Relaxed structures from a DFT study of HCOOH adsorbed on Ru(0001) precovered with 1.3 (EtCp) per nm²

They can include metastable forms and reference structures, such as a clean host or a free molecule. Learned potentials proposed many of the starting structures, and made any amorphous part.

A slab (C15H20O2Ru100), relaxed in rev-vdW-DF2 with the first 50 atoms held:
137
Lattice="13.5531 0 0 -6.7765 11.7373 0 0 0 25" pbc="T T F"
Ru 0 1.565 6
Ru 2.711 1.565 6
Ru 5.421 1.565 6
Ru 8.132 1.565 6
Ru 10.842 1.565 6
Ru -1.355 3.912 6
Ru 1.355 3.912 6
Ru 4.066 3.912 6
Ru 6.777 3.912 6
Ru 9.487 3.912 6
Ru -2.711 6.26 6
Ru 0 6.26 6
Ru 2.711 6.26 6
Ru 5.421 6.26 6
Ru 8.132 6.26 6
Ru -4.066 8.607 6
Ru -1.355 8.607 6
Ru 1.355 8.607 6
Ru 4.066 8.607 6
Ru 6.776 8.607 6
Ru -5.421 10.955 6
Ru -2.711 10.955 6
Ru 0 10.955 6
Ru 2.711 10.955 6
Ru 5.421 10.955 6
Ru 1.355 0.782 8.138
Ru 4.066 0.782 8.138
Ru 6.777 0.782 8.138
Ru 9.487 0.782 8.138
Ru 12.198 0.782 8.138
Ru 0 3.13 8.138
Ru 2.711 3.13 8.138
Ru 5.421 3.13 8.138
Ru 8.132 3.13 8.138
Ru 10.843 3.13 8.138
Ru -1.355 5.477 8.138
Ru 1.355 5.477 8.138
Ru 4.066 5.477 8.138
Ru 6.777 5.477 8.138
Ru 9.487 5.477 8.138
Ru -2.711 7.825 8.138
Ru 0 7.825 8.138
Ru 2.711 7.825 8.138
Ru 5.421 7.825 8.138
Ru 8.132 7.825 8.138
Ru -4.066 10.172 8.138
Ru -1.355 10.172 8.138
Ru 1.355 10.172 8.138
Ru 4.066 10.172 8.138
Ru 6.777 10.172 8.138
Ru -0.006 1.563 10.238
Ru 2.711 1.56 10.258
Ru 5.426 1.566 10.284
Ru 8.126 1.574 10.296
Ru 10.838 1.566 10.282
Ru -1.346 3.92 10.267
Ru 1.36 3.912 10.27
Ru 4.066 3.91 10.282
Ru 6.776 3.907 10.275
Ru 9.479 3.913 10.259
Ru -2.702 6.265 10.273
Ru 0.006 6.263 10.283
Ru 2.712 6.259 10.277
Ru 5.415 6.266 10.286
Ru 8.129 6.266 10.27
Ru -4.065 8.607 10.269
Ru -1.355 8.611 10.27
Ru 1.358 8.614 10.275
Ru 4.067 8.608 10.273
Ru 6.773 8.609 10.279
Ru -5.422 10.956 10.267
Ru -2.706 10.962 10.269
Ru 0.005 10.956 10.278
Ru 2.706 10.955 10.275
Ru 5.42 10.954 10.275
Ru 9.515 0.74 12.319
Ru 12.174 0.75 12.333
Ru 4.077 0.763 12.329
Ru 5.418 3.133 12.327
Ru -1.321 5.521 12.334
Ru 1.356 5.511 12.33
Ru 4.073 5.494 12.33
Ru 6.732 5.505 12.342
Ru 9.482 5.524 12.336
Ru -0.003 7.828 12.339
Ru 2.714 7.826 12.341
Ru 5.411 7.84 12.342
Ru -2.694 7.868 12.332
Ru 8.124 7.864 12.325
Ru -4.052 10.15 12.331
Ru 1.371 10.147 12.332
Ru 6.767 10.148 12.333
Ru -1.365 10.153 12.325
Ru 4.075 10.177 12.342
Ru 1.36 0.763 12.358
Ru 6.771 0.757 12.42
Ru 0.018 3.138 12.366
Ru 2.734 3.132 12.433
Ru 8.151 3.141 12.411
Ru 10.83 3.129 12.35
H -1.906 11.301 14.342
C 0.286 1.776 14.399
C 10.674 4.596 14.384
H 6.48 5.562 14.44
C 1.556 1.051 14.481
C 2.6 2.105 14.507
C 0.513 3.208 14.476
C 10.355 3.183 14.474
C 1.978 3.398 14.531
C 9.447 5.366 14.48
O 7.005 0.622 14.607
C 8.881 3.091 14.575
C 8.345 4.416 14.613
H -0.65 1.298 14.717
H 5.819 3.094 14.717
H -1.906 5.026 14.655
H 3.594 1.916 14.914
H 9.411 6.363 14.925
H 8.376 2.221 14.991
H 11.003 2.467 14.983
H -0.168 3.876 15.005
H 2.437 4.285 14.971
H -4.254 10.93 15.016
H -6.01 10.916 15.147
C 7.016 4.86 15.152
C -5.119 11.541 15.335
O -1.668 11.348 15.357
C 6.286 0.159 15.501
C 6.049 3.767 15.572
H 5.101 4.2 15.922
H 7.22 5.535 16.006
H 6.473 3.147 16.377
H 6.626 0.182 16.551
C 1.774 0.127 16.83
H 2.687 0.703 17.042
H 0.912 0.719 17.175
H -4.963 10.94 17.425

A slab (C15H20O2Ru100), relaxed in rev-vdW-DF2 with the first 50 atoms held:
137
Lattice="13.5531 0 0 -6.7765 11.7373 0 0 0 25" pbc="T T F"
Ru 0 1.565 6
Ru 2.711 1.565 6
Ru 5.421 1.565 6
Ru 8.132 1.565 6
Ru 10.842 1.565 6
Ru -1.355 3.912 6
Ru 1.355 3.912 6
Ru 4.066 3.912 6
Ru 6.777 3.912 6
Ru 9.487 3.912 6
Ru -2.711 6.26 6
Ru 0 6.26 6
Ru 2.711 6.26 6
Ru 5.421 6.26 6
Ru 8.132 6.26 6
Ru -4.066 8.607 6
Ru -1.355 8.607 6
Ru 1.355 8.607 6
Ru 4.066 8.607 6
Ru 6.776 8.607 6
Ru -5.421 10.955 6
Ru -2.711 10.955 6
Ru 0 10.955 6
Ru 2.711 10.955 6
Ru 5.421 10.955 6
Ru 1.355 0.782 8.138
Ru 4.066 0.782 8.138
Ru 6.777 0.782 8.138
Ru 9.487 0.782 8.138
Ru 12.198 0.782 8.138
Ru 0 3.13 8.138
Ru 2.711 3.13 8.138
Ru 5.421 3.13 8.138
Ru 8.132 3.13 8.138
Ru 10.843 3.13 8.138
Ru -1.355 5.477 8.138
Ru 1.355 5.477 8.138
Ru 4.066 5.477 8.138
Ru 6.777 5.477 8.138
Ru 9.487 5.477 8.138
Ru -2.711 7.825 8.138
Ru 0 7.825 8.138
Ru 2.711 7.825 8.138
Ru 5.421 7.825 8.138
Ru 8.132 7.825 8.138
Ru -4.066 10.172 8.138
Ru -1.355 10.172 8.138
Ru 1.355 10.172 8.138
Ru 4.066 10.172 8.138
Ru 6.777 10.172 8.138
Ru -0.008 1.566 10.238
Ru 2.711 1.56 10.27
Ru 5.422 1.565 10.265
Ru 8.129 1.574 10.282
Ru 10.841 1.566 10.275
Ru -1.349 3.919 10.264
Ru 1.36 3.91 10.265
Ru 4.064 3.913 10.279
Ru 6.777 3.908 10.274
Ru 9.48 3.91 10.259
Ru -2.706 6.266 10.274
Ru 0.004 6.263 10.286
Ru 2.714 6.259 10.275
Ru 5.415 6.265 10.287
Ru 8.128 6.261 10.271
Ru -4.064 8.613 10.264
Ru -1.354 8.614 10.291
Ru 1.357 8.616 10.26
Ru 4.066 8.609 10.273
Ru 6.771 8.607 10.277
Ru -5.421 10.956 10.277
Ru -2.708 10.954 10.282
Ru 0.002 10.951 10.284
Ru 2.707 10.952 10.285
Ru 5.42 10.955 10.275
Ru 9.493 0.739 12.324
Ru 12.177 0.747 12.333
Ru 4.093 0.796 12.316
Ru 6.781 0.789 12.325
Ru 5.428 3.118 12.328
Ru -1.321 5.512 12.332
Ru 1.354 5.512 12.33
Ru 4.069 5.498 12.332
Ru 6.732 5.5 12.339
Ru 9.478 5.508 12.337
Ru -2.714 7.835 12.331
Ru 0.015 7.803 12.334
Ru 2.71 7.823 12.34
Ru 5.411 7.836 12.343
Ru 8.129 7.854 12.327
Ru -4.077 10.137 12.326
Ru 6.768 10.136 12.332
Ru 1.382 10.172 12.338
Ru 4.074 10.175 12.343
Ru 1.355 0.76 12.38
Ru 0.022 3.135 12.352
Ru 2.74 3.123 12.434
Ru 8.138 3.116 12.43
Ru 10.833 3.122 12.363
Ru -1.345 10.17 12.418
C 0.409 1.583 14.434
C 10.669 4.456 14.408
H -1.333 8.064 14.373
C 1.735 0.997 14.505
C 2.68 2.142 14.511
C 0.491 3.041 14.463
C 10.337 3.052 14.494
C 1.931 3.369 14.52
C 9.445 5.243 14.472
H 6.495 5.48 14.482
C 8.86 2.969 14.588
C 8.332 4.298 14.606
O -1.318 10.45 14.6
H 5.822 2.996 14.711
H -1.912 4.877 14.691
H -0.482 1.03 14.756
H -3.905 10.928 14.827
H 3.685 2.054 14.926
H 2.301 4.304 14.942
H 8.35 2.109 15.021
H 10.981 2.314 14.974
H -0.238 3.633 15.022
H 9.417 6.224 14.951
C 7.018 4.756 15.174
H -5.632 10.788 15.167
C -4.766 11.462 15.278
O -1.345 8.31 15.38
C -1.326 9.611 15.509
C 6.038 3.665 15.572
H 5.088 4.099 15.913
H 7.246 5.399 16.047
H 6.446 3.032 16.376
H -1.319 9.938 16.563
C -4.481 11.721 16.764
H 3.199 0.599 16.897
H 1.456 0.512 17.24
H -4.33 10.772 17.3

A slab (C15H20O2Ru100), relaxed in rev-vdW-DF2 with the first 50 atoms held:
137
Lattice="13.5531 0 0 -6.7765 11.7373 0 0 0 25" pbc="T T F"
Ru 0 1.565 6
Ru 2.711 1.565 6
Ru 5.421 1.565 6
Ru 8.132 1.565 6
Ru 10.842 1.565 6
Ru -1.355 3.912 6
Ru 1.355 3.912 6
Ru 4.066 3.912 6
Ru 6.777 3.912 6
Ru 9.487 3.912 6
Ru -2.711 6.26 6
Ru 0 6.26 6
Ru 2.711 6.26 6
Ru 5.421 6.26 6
Ru 8.132 6.26 6
Ru -4.066 8.607 6
Ru -1.355 8.607 6
Ru 1.355 8.607 6
Ru 4.066 8.607 6
Ru 6.776 8.607 6
Ru -5.421 10.955 6
Ru -2.711 10.955 6
Ru 0 10.955 6
Ru 2.711 10.955 6
Ru 5.421 10.955 6
Ru 1.355 0.782 8.138
Ru 4.066 0.782 8.138
Ru 6.777 0.782 8.138
Ru 9.487 0.782 8.138
Ru 12.198 0.782 8.138
Ru 0 3.13 8.138
Ru 2.711 3.13 8.138
Ru 5.421 3.13 8.138
Ru 8.132 3.13 8.138
Ru 10.843 3.13 8.138
Ru -1.355 5.477 8.138
Ru 1.355 5.477 8.138
Ru 4.066 5.477 8.138
Ru 6.777 5.477 8.138
Ru 9.487 5.477 8.138
Ru -2.711 7.825 8.138
Ru 0 7.825 8.138
Ru 2.711 7.825 8.138
Ru 5.421 7.825 8.138
Ru 8.132 7.825 8.138
Ru -4.066 10.172 8.138
Ru -1.355 10.172 8.138
Ru 1.355 10.172 8.138
Ru 4.066 10.172 8.138
Ru 6.777 10.172 8.138
Ru -0.003 1.563 10.236
Ru 2.712 1.558 10.267
Ru 5.428 1.568 10.282
Ru 8.124 1.568 10.281
Ru 10.841 1.566 10.28
Ru -1.344 3.919 10.262
Ru 1.361 3.91 10.265
Ru 4.065 3.911 10.283
Ru 6.778 3.911 10.27
Ru 9.482 3.913 10.258
Ru -2.705 6.264 10.271
Ru 0.006 6.263 10.289
Ru 2.716 6.262 10.281
Ru 5.419 6.263 10.285
Ru 8.131 6.262 10.271
Ru -4.066 8.607 10.264
Ru -1.352 8.612 10.275
Ru 1.36 8.615 10.28
Ru 4.065 8.609 10.267
Ru 6.775 8.607 10.279
Ru 2.706 10.948 10.292
Ru 5.419 10.95 10.277
Ru -5.42 10.954 10.273
Ru -2.711 10.957 10.281
Ru 0 10.955 10.262
Ru 12.184 0.746 12.33
Ru 4.067 0.788 12.321
Ru 9.537 0.769 12.313
Ru 5.426 3.136 12.325
Ru 10.842 3.128 12.348
Ru -1.322 5.511 12.33
Ru 1.362 5.503 12.33
Ru 4.078 5.495 12.332
Ru 6.737 5.502 12.335
Ru 9.479 5.51 12.34
Ru -2.707 7.844 12.323
Ru -0.002 7.778 12.328
Ru 2.72 7.812 12.34
Ru 5.414 7.835 12.342
Ru 8.126 7.854 12.328
Ru -4.064 10.139 12.323
Ru 6.771 10.143 12.332
Ru 4.095 10.175 12.341
Ru 1.365 0.758 12.376
Ru 6.786 0.813 12.39
Ru 0.025 3.134 12.353
Ru 2.743 3.127 12.432
Ru 8.158 3.141 12.415
Ru -1.396 10.128 12.36
Ru 1.408 10.139 12.435
C 0.278 10.96 14.086
H 1.285 10.325 14.309
C 0.379 1.668 14.413
C 10.669 4.523 14.394
O 7.023 0.449 14.501
C 1.69 1.036 14.496
C 2.667 2.155 14.504
C 0.507 3.119 14.462
C 10.39 3.104 14.477
C 1.957 3.405 14.518
C 9.418 5.26 14.475
H 5.822 2.95 14.606
C 8.92 2.966 14.574
C 8.341 4.271 14.608
H 6.505 5.437 14.557
O -0.819 10.16 14.568
H -0.526 1.139 14.738
H -1.925 4.978 14.671
H 3.669 2.037 14.924
H 2.355 4.325 14.949
H 8.432 2.073 14.966
H 11.062 2.398 14.968
H -0.21 3.734 15.01
H 9.354 6.242 14.952
H -1.423 10.796 15.015
H -3.963 11.002 14.99
C 7.02 4.672 15.203
H -5.705 10.834 15.164
C -4.871 11.535 15.339
C 6.052 3.547 15.518
H 5.105 3.945 15.912
H 7.242 5.244 16.126
H 6.474 2.838 16.247
C 2.023 0.119 16.836
H 2.877 0.783 17.039
H 1.115 0.623 17.201
H -4.616 10.936 17.422

A slab (C15H20O2Ru100), relaxed in rev-vdW-DF2 with the first 50 atoms held:
137
Lattice="13.5531 0 0 -6.7765 11.7373 0 0 0 25" pbc="T T F"
Ru 0 1.565 6
Ru 2.711 1.565 6
Ru 5.421 1.565 6
Ru 8.132 1.565 6
Ru 10.842 1.565 6
Ru -1.355 3.912 6
Ru 1.355 3.912 6
Ru 4.066 3.912 6
Ru 6.777 3.912 6
Ru 9.487 3.912 6
Ru -2.711 6.26 6
Ru 0 6.26 6
Ru 2.711 6.26 6
Ru 5.421 6.26 6
Ru 8.132 6.26 6
Ru -4.066 8.607 6
Ru -1.355 8.607 6
Ru 1.355 8.607 6
Ru 4.066 8.607 6
Ru 6.776 8.607 6
Ru -5.421 10.955 6
Ru -2.711 10.955 6
Ru 0 10.955 6
Ru 2.711 10.955 6
Ru 5.421 10.955 6
Ru 1.355 0.782 8.138
Ru 4.066 0.782 8.138
Ru 6.777 0.782 8.138
Ru 9.487 0.782 8.138
Ru 12.198 0.782 8.138
Ru 0 3.13 8.138
Ru 2.711 3.13 8.138
Ru 5.421 3.13 8.138
Ru 8.132 3.13 8.138
Ru 10.843 3.13 8.138
Ru -1.355 5.477 8.138
Ru 1.355 5.477 8.138
Ru 4.066 5.477 8.138
Ru 6.777 5.477 8.138
Ru 9.487 5.477 8.138
Ru -2.711 7.825 8.138
Ru 0 7.825 8.138
Ru 2.711 7.825 8.138
Ru 5.421 7.825 8.138
Ru 8.132 7.825 8.138
Ru -4.066 10.172 8.138
Ru -1.355 10.172 8.138
Ru 1.355 10.172 8.138
Ru 4.066 10.172 8.138
Ru 6.777 10.172 8.138
Ru -0.003 1.565 10.247
Ru 2.71 1.564 10.259
Ru 5.421 1.565 10.287
Ru 8.131 1.56 10.288
Ru 10.841 1.565 10.278
Ru -1.358 3.917 10.263
Ru 1.355 3.911 10.272
Ru 4.065 3.913 10.272
Ru 6.784 3.914 10.269
Ru 9.487 3.909 10.269
Ru -2.712 6.259 10.278
Ru 0.003 6.26 10.279
Ru 2.706 6.259 10.281
Ru 5.416 6.269 10.273
Ru 8.137 6.265 10.254
Ru -4.07 8.602 10.28
Ru -1.351 8.608 10.278
Ru 1.357 8.616 10.275
Ru 4.063 8.612 10.282
Ru 6.77 8.611 10.269
Ru -5.423 10.955 10.261
Ru -2.704 10.961 10.277
Ru 0.005 10.956 10.282
Ru 2.705 10.955 10.268
Ru 5.422 10.956 10.277
Ru 4.079 0.759 12.332
Ru 9.525 0.786 12.332
Ru 12.168 0.764 12.336
Ru 5.422 3.137 12.314
Ru 8.171 3.112 12.323
Ru 10.845 3.129 12.321
Ru -1.353 5.492 12.326
Ru 1.354 5.511 12.332
Ru 4.051 5.494 12.323
Ru 6.758 5.469 12.347
Ru -2.661 7.847 12.329
Ru 0.005 7.825 12.344
Ru 2.714 7.828 12.343
Ru 5.374 7.86 12.345
Ru -4.046 10.172 12.325
Ru -1.365 10.162 12.336
Ru 1.369 10.152 12.336
Ru 4.074 10.177 12.342
Ru 6.764 10.179 12.327
Ru 1.363 0.769 12.363
Ru 6.787 0.787 12.413
Ru -0.01 3.143 12.392
Ru 2.736 3.14 12.437
Ru 9.498 5.478 12.422
Ru 8.149 7.841 12.381
C 0.27 1.868 14.438
C 7.041 6.901 14.44
H -1.688 11.428 14.392
C 1.525 1.108 14.485
C 2.595 2.135 14.505
C 0.538 3.287 14.502
C 2.007 3.445 14.536
C 8.416 5.014 14.489
C 7.005 5.442 14.48
C 9.271 6.17 14.537
C 8.409 7.372 14.503
O 7.08 0.988 14.587
H 6.182 7.513 14.742
H -0.679 1.426 14.763
H 5.865 3.653 14.841
H 8.719 4.026 14.846
H 3.586 1.917 14.907
H -0.137 3.996 14.983
H 2.49 4.318 14.976
H 4.957 5.16 15.032
H -3.292 6.171 14.995
H 8.686 8.301 15.007
H -4.268 11.006 15.028
H -6.032 10.96 15.136
C 5.936 4.689 15.24
C -5.151 11.597 15.34
O -1.488 11.582 15.399
C 6.388 0.547 15.512
H 6.675 0.735 16.561
C 1.716 0.176 16.839
C 6.192 4.644 16.752
H 7.141 4.136 16.978
H 2.617 0.765 17.065
H 0.84 0.752 17.174
H 6.246 5.66 17.172
H 5.384 4.105 17.27
H -5.015 10.987 17.431
